Relaxed surfaces of SiNNa (R3m)

Miller indices refer to the conventional cell with roughly a = 2.9 Å, c = 15.1 Å. A slab's termination, or an adsorbate's site, needn't be the most stable one. Unless it was free, the lattice is the bulk crystal's, which may come from another functional.

A (10-11) slab (12 N, 12 Na and 12 Si atoms), relaxed in r2SCAN+rVV10 with the first 16 atoms held:
36
Lattice="5.4442 0 0 1.5405 5.5834 0 0 0 29.6761" pbc="T T F"
Si 1.521 2.585 12.362
Si 2.291 5.376 12.362
N 2.028 0.943 13.059
N 2.798 3.734 13.059
Na 4.302 1.817 13.59
Na 5.073 4.609 13.59
Si 1.521 1.083 14.838
Si 2.291 3.874 14.838
N 2.798 2.232 15.535
N 3.568 5.024 15.535
Na 4.302 0.315 16.066
Na 5.073 3.107 16.066
Si 2.291 2.372 17.314
Si 3.061 5.164 17.314
N 2.798 0.73 18.011
N 3.568 3.522 18.011
Na 2.318 2.242 6.665
Si 2.757 5.354 7.342
Na 5.029 3.315 8.022
N 0.876 1.2 8.212
N 2.647 3.908 8.191
Si 1.796 4.002 9.734
Si 0.915 1.274 9.928
Na 3.613 0.466 10.635
N 2.117 2.418 10.616
N 2.811 5.242 10.636
Na 4.343 3.334 10.988
Na 6.014 4.379 18.496
Na 5.162 1.551 18.611
Si 2.654 0.703 19.786
Si 3.447 3.624 19.831
N 4.715 4.718 20.384
N 3.5 2.033 20.454
Si 2.221 5.39 20.837
Na 6.123 2.849 21.312
Na 3.654 0.464 22.326

A (11-20) slab (20 N, 20 Na and 20 Si atoms), relaxed in r2SCAN+rVV10:
60
Lattice="5.4442 0 0 2.3632 9.5473 0 0 0 29.3001" pbc="T T F"
Na 3.1 0.778 6.976
Na 5.829 7.088 7.201
Si 2.603 9.247 7.483
Na 2.701 4.548 7.712
N 4.204 8.576 7.717
Si 5.058 2.578 8.672
Si 3.486 7.451 8.803
N 4.278 5.925 8.896
N 5.479 0.897 8.95
Na 2.106 2.217 10.043
Na 5.981 7.148 10.085
Si 3.783 4.858 10.222
N 4.9 3.338 10.264
N 3.461 8.184 10.426
Si 7.663 9.493 10.447
Na 6.542 4.691 11.507
Na 4.993 9.477 11.691
N 0.38 1.043 11.782
Si 4.529 2.346 11.782
N 4.257 5.755 11.76
Si 2.985 7.086 11.791
Na 5.761 7.094 13.148
Na 1.865 2.382 13.169
N 5.039 3.394 13.196
Si 3.745 4.715 13.193
N 3.464 8.155 13.217
Si 7.659 9.517 13.216
N 0.355 1.003 14.65
Si 4.519 2.352 14.65
Na 6.53 4.752 14.65
N 4.222 5.763 14.65
Si 2.958 7.114 14.65
Na 4.991 9.518 14.65
Na 1.865 2.382 16.132
N 5.039 3.394 16.104
Si 3.745 4.715 16.107
N 3.464 8.155 16.083
Si 7.659 9.517 16.084
Na 5.761 7.094 16.153
N 0.38 1.043 17.518
Si 4.529 2.346 17.518
N 4.257 5.755 17.54
Si 2.985 7.086 17.509
Na 4.993 9.477 17.61
Na 6.542 4.691 17.793
N 3.461 8.184 18.874
Si 7.663 9.493 18.853
N 4.9 3.338 19.036
Si 3.783 4.858 19.078
Na 5.981 7.148 19.215
Na 2.106 2.217 19.257
N 5.479 0.897 20.35
N 4.278 5.925 20.404
Si 3.486 7.451 20.497
Si 5.058 2.578 20.629
Na 2.701 4.548 21.588
N 4.204 8.576 21.583
Si 2.603 9.247 21.817
Na 5.829 7.088 22.099
Na 3.1 0.778 22.324

A (10-11) slab (6 N, 6 Na and 6 Si atoms), relaxed in r2SCAN+rVV10 with the first 6 atoms held:
18
Lattice="2.896 0 0 -1.448 5.2481 0 0 0 28.4281" pbc="T T F"
Si 0 0.778 12.362
N 1.448 1.704 13.059
Na 0 3.664 13.59
Si 1.448 1.178 14.838
N 0 2.104 15.535
Na 1.448 4.064 16.066
Na -0.002 2.446 7.503
Si 1.446 4.845 8.024
N 1.446 0.727 8.144
Si 1.447 0.451 9.948
N -0.001 1.351 10.619
Na 1.447 3.263 10.863
Si 0 1.589 17.321
N 1.448 2.48 18.015
Na 0 4.582 18.527
Si 1.448 2.301 19.872
N 0 3.125 20.4
Na 1.448 4.928 21.177

A (11-23) slab (10 N, 10 Na and 10 Si atoms), relaxed in r2SCAN+rVV10 with the first 12 atoms held:
30
Lattice="5.0161 0 0 -0.836 5.3797 0 0 0 28.0853" pbc="T T F"
Si 1.672 4.19 11.594
N 3.344 4.963 11.81
Na 0.836 1.366 12.308
Si 4.18 3.8 12.988
N 0.836 4.574 13.204
Na 3.344 0.976 13.702
Si 1.672 3.411 14.383
N 3.344 4.184 14.599
Na 0.836 0.586 15.097
Si 4.18 3.021 15.777
N 0.836 3.794 15.994
Na 3.344 0.197 16.492
Na 2.667 2.601 6.894
Si -0.084 0.748 7.471
N 1.577 0.693 7.708
Si 1.589 5.035 8.782
N 4.145 0.203 8.982
Na 0.918 2.294 9.477
Si 4.177 4.536 10.213
N 0.823 5.331 10.426
Na 3.37 1.764 10.763
Si 1.661 2.723 17.202
N 3.341 3.441 17.334
Na 0.541 0.049 18.396
Si 4.125 2.638 18.75
N 0.826 3.27 18.728
N 3.344 3.43 20.11
Si 1.709 3.815 20.113
Na 2.957 1.193 20.941
Na -0.498 4.075 22.006

A (0001) slab (6 N, 6 Na and 6 Si atoms), relaxed in r2SCAN+rVV10 with the first 8 atoms held:
18
Lattice="2.896 0 0 0 5.0161 0 0 0 30.3633" pbc="T T F"
Na 0 1.672 12.591
Na 1.448 4.18 12.591
Si 0 0 15.119
Si 1.448 2.508 15.119
N 0 1.672 15.922
N 1.448 4.18 15.922
Na 1.448 0.836 17.772
Na 0 3.344 17.772
Na 0 0.053 7.609
Si 0 3.337 9.906
Si 1.448 0.84 9.962
N 0 0 10.75
N 1.448 2.508 10.728
Si 1.448 4.168 20.266
Si 0 1.687 20.352
N 0 3.361 21.048
N 1.448 0.818 21.09
Na 0 4.969 22.776

A (0001) slab (12 N, 12 Na and 12 Si atoms), relaxed in r2SCAN+rVV10 with the first 16 atoms held:
36
Lattice="5.0161 0 0 0 5.7921 0 0 0 30.3633" pbc="T T F"
Na 1.672 0 12.591
Na 4.18 1.448 12.591
Na 1.672 2.896 12.591
Na 4.18 4.344 12.591
Si 0 0 15.119
Si 2.508 1.448 15.119
Si 0 2.896 15.119
Si 2.508 4.344 15.119
N 1.672 0 15.922
N 4.18 1.448 15.922
N 1.672 2.896 15.922
N 4.18 4.344 15.922
Na 3.344 0 17.772
Na 0.836 1.448 17.772
Na 3.344 2.896 17.772
Na 0.836 4.344 17.772
Na 1.93 2.894 7.511
Na 4.842 5.791 7.579
Si 3.323 0.003 9.946
Si 0.846 1.461 9.924
Si 3.352 2.899 9.938
Si 0.846 4.337 9.925
N 0.004 0.003 10.719
N 5.015 2.899 10.733
N 2.508 1.448 10.752
N 2.508 4.35 10.752
Si 4.167 1.448 20.268
Si 4.167 4.344 20.268
Si 1.687 0 20.353
Si 1.687 2.896 20.353
N 3.361 0 21.049
N 3.361 2.896 21.049
N 0.818 1.448 21.091
N 0.818 4.344 21.091
Na 4.969 0 22.778
Na 4.969 2.896 22.778
